Relaxed crystal structures

GdCuHg2Cd12S16 (I-42m), relaxed in r2SCAN+rVV10:
{"group": "I-42m", "cell": {"a": 11.667, "c": 11.685}, "sites": [["Gd", "2a", 0, 0, 0], ["Cu", "2b", 0, 0, 0.5], ["Hg", "4c", 0, 0.5, 0], ["Cd", "8i", 0.2586, 0.2586, 0.0022], ["Cd", "16j", -0.004, 0.2487, 0.2591], ["S", "8i", 0.1307, 0.1307, 0.129], ["S", "8i", 0.1134, 0.1134, 0.6156], ["S", "16j", 0.1244, 0.6286, 0.1262]]}

GdCuHg2Cd12S16 (I-42m), relaxed in r2SCANh:
{"group": "I-42m", "cell": {"a": 11.722, "c": 11.742}, "sites": [["Gd", "2a", 0, 0, 0], ["Cu", "2b", 0, 0, 0.5], ["Hg", "4c", 0, 0.5, 0], ["Cd", "8i", 0.2586, 0.2586, 0.002], ["Cd", "16j", -0.0035, 0.2491, 0.2587], ["S", "8i", 0.1303, 0.1303, 0.1286], ["S", "8i", 0.1145, 0.1145, 0.6171], ["S", "16j", 0.1243, 0.6281, 0.1259]]}

GdHg3Cd12PS15 (R3m), relaxed in r2SCAN+rVV10:
{"group": "R3m", "cell": {"a": 16.705, "c": 10.121}, "sites": [["Gd", "3a", 0, 0, -0.0215], ["P", "3a", 0, 0, 0.2396], ["Hg", "9b", 0.1668, -0.1668, 0.3269], ["Cd", "9b", -0.0794, 0.0794, 0.3323], ["Cd", "9b", 0.0853, -0.0853, 0.6596], ["Cd", "18c", 0.7477, 0.0018, 0.0067], ["S", "9b", 0.0888, -0.0888, 0.9136], ["S", "9b", 0.1682, -0.1682, 0.5839], ["S", "9b", 0.251, -0.251, 0.2526], ["S", "18c", -0.0019, 0.7491, 0.2557]]}

GdAgHg2Cd12S16 (I-42m), relaxed in r2SCAN+rVV10:
{"group": "I-42m", "cell": {"a": 11.745, "c": 11.759}, "sites": [["Gd", "2a", 0, 0, 0], ["Ag", "2b", 0, 0, 0.5], ["Hg", "4c", 0, 0.5, 0], ["Cd", "8i", 0.2559, 0.2559, 0.0014], ["Cd", "16j", -0.0027, 0.2521, 0.2556], ["S", "8i", 0.1293, 0.1293, 0.1293], ["S", "8i", 0.1235, 0.1235, 0.6264], ["S", "16j", 0.1249, 0.627, 0.1247]]}

LiGdHg2Cd12S16 (I-42m), relaxed in r2SCAN+rVV10:
{"group": "I-42m", "cell": {"a": 11.7, "c": 11.728}, "sites": [["Gd", "2a", 0, 0, 0], ["Li", "2b", 0, 0, 0.5], ["Hg", "4c", 0, 0.5, 0], ["Cd", "8i", 0.2574, 0.2574, 0.0022], ["Cd", "16j", -0.0036, 0.2502, 0.2576], ["S", "8i", 0.1301, 0.1301, 0.129], ["S", "8i", 0.1179, 0.1179, 0.6206], ["S", "16j", 0.1246, 0.628, 0.1256]]}

LiGdHg2Cd12S16 (Cm), relaxed in r2SCAN+rVV10:
{"group": "Cm", "cell": {"a": 11.725, "b": 16.567, "c": 10.127, "beta": 125.33}, "sites": [["Gd", "2a", 0.0015, 0, 0.0066], ["Li", "2a", 0.2573, 0, 0.5044], ["Hg", "4b", 0.2418, 0.2433, 0.5004], ["Cd", "2a", 0.4979, 0, 0.9919], ["Cd", "2a", 0.746, 0, 0.4926], ["Cd", "4b", 0.0013, 0.2538, -0.0009], ["Cd", "4b", 0.3781, 0.1249, 0.2529], ["Cd", "4b", 0.877, 0.1267, 0.2604], ["Cd", "4b", 0.1272, 0.1266, 0.7421], ["Cd", "4b", 0.6144, 0.1238, 0.7443], ["S", "2a", 0.2584, 0, 0.2639], ["S", "2a", 0.7477, 0, 0.2454], ["S", "2a", 0.4922, 0, 0.7417], ["S", "2a", -0.0001, 0, 0.745], ["S", "4b", 0.4996, 0.2519, 0.7487], ["S", "4b", 0.2495, 0.2487, 0.2501], ["S", "4b", 0.6273, 0.125, 0.5024], ["S", "4b", 0.1275, 0.1155, 0.4966], ["S", "4b", 0.3738, 0.1239, -0.0003], ["S", "4b", 0.8688, 0.1303, -0.0003]]}
